Relaxed surfaces of KCu3S2 (R-3m)

Miller indices refer to the conventional cell with roughly a = 5.1 Å, c = 18.9 Å. A slab's termination, or an adsorbate's site, needn't be the most stable one. Unless it was free, the lattice is the bulk crystal's, which may come from another functional.

A (0001) slab (12 Cu, 4 K and 8 S atoms), relaxed in r2SCAN+rVV10:
24
Lattice="5.0615 0 0 0 8.7667 0 0 0 28.3642" pbc="T T F"
K 0 8.737 8.119
S 0 2.817 9.348
S 2.531 7.416 9.396
Cu 1.277 3.633 10.886
Cu 3.785 3.633 10.886
Cu 2.531 5.851 10.891
Cu 0 1.459 11.055
Cu 1.279 8.054 11.072
Cu 3.783 8.054 11.072
S 2.531 4.396 12.489
S 0 8.76 12.671
K 0 3.01 14.132
K 2.531 7.218 14.232
S 2.531 1.467 15.693
S 0 5.832 15.875
Cu 2.531 0.002 17.309
Cu 1.252 2.174 17.292
Cu 3.809 2.174 17.292
Cu 0 4.377 17.473
Cu 1.254 6.595 17.479
Cu 3.808 6.595 17.479
S 0 2.812 18.968
S 2.531 7.411 19.016
K 2.531 1.491 20.245

A (0001) slab (6 Cu, 2 K and 4 S atoms), relaxed in r2SCAN+rVV10 with the first 6 atoms held:
12
Lattice="5.0615 0 0 -2.5307 4.3834 0 0 0 26.7685" pbc="T T F"
S 2.531 1.461 10.991
K 0 0 12.586
S 0 2.922 14.182
Cu 0 1.461 15.787
Cu -1.265 3.653 15.787
Cu 1.265 3.653 15.787
S 0 0 7.811
Cu 1.269 0.732 9.37
Cu 3.793 0.732 9.37
Cu 2.531 2.918 9.37
S 0 0 17.423
K 0 2.922 18.852
